Relaxed surfaces of YHfAs2 (R-3m)

Miller indices refer to the conventional cell with roughly a = 3.9 Å, c = 19.9 Å. A slab's termination, or an adsorbate's site, needn't be the most stable one. Unless it was free, the lattice is the bulk crystal's, which may come from another functional.

A (10-14) slab (12 As, 6 Hf and 6 Y atoms), relaxed in r2SCAN:
24
Lattice="3.9404 0 0 0 7.9356 0 0 0 29.4111" pbc="T T F"
As 0 4.189 7.531
As 0 7.903 7.624
Y 1.97 2.066 7.783
Hf 1.97 6.045 7.962
Hf 0 0.078 10.459
Y 0 4.013 10.504
As 1.97 6.105 10.527
As 1.97 1.954 10.559
As 0 0.116 13.211
Hf 1.97 2.003 13.262
Y 1.97 5.97 13.342
As 0 3.892 13.387
As 1.97 2.087 16.024
Y 0 0.009 16.069
Hf 0 3.976 16.149
As 1.97 5.863 16.2
Y 1.97 1.966 18.907
As 0 4.025 18.852
As 0 7.809 18.884
Hf 1.97 5.901 18.952
Hf 0 7.869 21.45
Y 0 3.913 21.629
As 1.97 6.012 21.787
As 1.97 1.79 21.88

A (10-14) slab (6 As, 3 Hf and 3 Y atoms), relaxed in r2SCAN:
12
Lattice="3.9404 0 0 0 7.9356 0 0 0 21.0235" pbc="T T F"
As 0 4.189 7.532
Y 1.97 2.066 7.734
As 0 7.895 7.658
Hf 1.97 6.04 7.991
Hf 0 0.054 10.512
As 1.97 1.946 10.47
Y 0 4.022 10.512
As 1.97 6.098 10.553
Hf 1.97 2.005 13.033
Y 1.97 5.979 13.289
As 0 0.149 13.365
As 0 3.855 13.491

A (10-14) slab with H added as an adsorbate (12 As, 1 H, 6 Hf and 6 Y atoms), relaxed in r2SCAN with the first 16 atoms held:
25
Lattice="7.8809 0 0 0 7.9356 0 0 0 21.0235" pbc="T T F"
As 0 4.189 6.282
As 3.94 4.189 6.282
As 0 7.895 6.408
As 3.94 7.895 6.408
Y 1.97 2.066 6.484
Y 5.911 2.066 6.484
Hf 1.97 6.04 6.741
Hf 5.911 6.04 6.741
As 1.97 1.946 9.22
As 5.911 1.946 9.22
Hf 0 0.054 9.262
Hf 3.94 0.054 9.262
Y 0 4.022 9.262
Y 3.94 4.022 9.262
As 1.97 6.098 9.303
As 5.911 6.098 9.303
Hf 1.97 2.009 11.788
Hf 5.911 2.016 12.009
Y 1.97 5.973 12.047
Y 5.911 5.986 12.05
As 0.022 0.133 12.08
As 3.919 0.133 12.08
As 0.023 3.88 12.225
As 3.918 3.88 12.225
H 5.911 1.916 13.85

A (10-14) slab with H added as an adsorbate (12 As, 1 H, 6 Hf and 6 Y atoms), relaxed in r2SCAN with the first 16 atoms held:
25
Lattice="7.8809 0 0 0 7.9356 0 0 0 21.0235" pbc="T T F"
As 0 4.189 6.282
As 3.94 4.189 6.282
As 0 7.895 6.408
As 3.94 7.895 6.408
Y 1.97 2.066 6.484
Y 5.911 2.066 6.484
Hf 1.97 6.04 6.741
Hf 5.911 6.04 6.741
As 1.97 1.946 9.22
As 5.911 1.946 9.22
Hf 0 0.054 9.262
Hf 3.94 0.054 9.262
Y 0 4.022 9.262
Y 3.94 4.022 9.262
As 1.97 6.098 9.303
As 5.911 6.098 9.303
Hf 2.04 1.993 11.767
Hf 5.841 1.993 11.767
As 0 0.269 11.967
As 3.94 0.068 12.114
As 0 3.699 12.122
As 3.94 3.894 12.247
Y 1.809 5.963 12.178
Y 6.072 5.963 12.178
H 0 6.029 13.461

A (10-14) slab with S added as an adsorbate (12 As, 6 Hf, 1 S and 6 Y atoms), relaxed in r2SCAN with the first 16 atoms held:
25
Lattice="7.8809 0 0 0 7.9356 0 0 0 21.0235" pbc="T T F"
As 0 4.189 6.282
As 3.94 4.189 6.282
As 0 7.895 6.408
As 3.94 7.895 6.408
Y 1.97 2.066 6.484
Y 5.911 2.066 6.484
Hf 1.97 6.04 6.741
Hf 5.911 6.04 6.741
As 1.97 1.946 9.22
As 5.911 1.946 9.22
Hf 0 0.054 9.262
Hf 3.94 0.054 9.262
Y 0 4.022 9.262
Y 3.94 4.022 9.262
As 1.97 6.098 9.303
As 5.911 6.098 9.303
Hf 2.057 1.907 11.766
Hf 5.824 1.907 11.766
As 0 0.166 12.028
As 3.94 0.03 12.113
Y 1.897 5.928 12.149
Y 5.984 5.928 12.149
As 0 3.64 12.171
As 3.94 3.808 12.257
S 0 5.141 13.95

A (10-14) slab with S added as an adsorbate (12 As, 6 Hf, 1 S and 6 Y atoms), relaxed in r2SCAN with the first 16 atoms held:
25
Lattice="7.8809 0 0 0 7.9356 0 0 0 21.0235" pbc="T T F"
As 0 4.189 6.282
As 3.94 4.189 6.282
As 0 7.895 6.408
As 3.94 7.895 6.408
Y 1.97 2.066 6.484
Y 5.911 2.066 6.484
Hf 1.97 6.04 6.741
Hf 5.911 6.04 6.741
As 1.97 1.946 9.22
As 5.911 1.946 9.22
Hf 0 0.054 9.262
Hf 3.94 0.054 9.262
Y 0 4.022 9.262
Y 3.94 4.022 9.262
As 1.97 6.098 9.303
As 5.911 6.098 9.303
Hf 5.911 2.033 11.789
As 3.977 0.141 12.036
As 7.844 0.141 12.036
Y 1.97 6.004 12.068
Y 5.911 5.982 12.098
As 3.981 3.914 12.203
As 7.84 3.914 12.203
Hf 1.97 2.022 12.468
S 1.97 1.841 14.681

A (10-14) slab with S added as an adsorbate (12 As, 6 Hf, 1 S and 6 Y atoms), relaxed in r2SCAN with the first 16 atoms held:
25
Lattice="7.8809 0 0 0 7.9356 0 0 0 21.0235" pbc="T T F"
As 0 4.189 6.282
As 3.94 4.189 6.282
As 0 7.895 6.408
As 3.94 7.895 6.408
Y 1.97 2.066 6.484
Y 5.911 2.066 6.484
Hf 1.97 6.04 6.741
Hf 5.911 6.04 6.741
As 1.97 1.946 9.22
As 5.911 1.946 9.22
Hf 0 0.054 9.262
Hf 3.94 0.054 9.262
Y 0 4.022 9.262
Y 3.94 4.022 9.262
As 1.97 6.098 9.303
As 5.911 6.098 9.303
Hf 2.017 1.987 11.774
Hf 5.864 1.987 11.774
As 0 0.252 11.942
As 3.94 0.072 12.077
As 0 3.684 12.08
As 3.94 3.86 12.237
Y 1.833 5.948 12.326
Y 6.048 5.948 12.326
S 0 5.99 14.18

A (10-14) slab (12 As, 6 Hf and 6 Y atoms), relaxed in r2SCAN with the first 16 atoms held:
24
Lattice="7.8809 0 0 0 7.9356 0 0 0 21.0235" pbc="T T F"
As 0 4.189 6.282
As 3.94 4.189 6.282
As 0 7.895 6.408
As 3.94 7.895 6.408
Y 1.97 2.066 6.484
Y 5.911 2.066 6.484
Hf 1.97 6.04 6.741
Hf 5.911 6.04 6.741
As 1.97 1.946 9.22
As 5.911 1.946 9.22
Hf 0 0.054 9.262
Hf 3.94 0.054 9.262
Y 0 4.022 9.262
Y 3.94 4.022 9.262
As 1.97 6.098 9.303
As 5.911 6.098 9.303
Hf 1.97 2 11.784
Hf 5.911 1.999 11.783
Y 1.97 5.977 12.041
Y 5.911 5.977 12.041
As 0 0.146 12.118
As 3.94 0.146 12.118
As 0 3.852 12.241
As 3.941 3.852 12.241
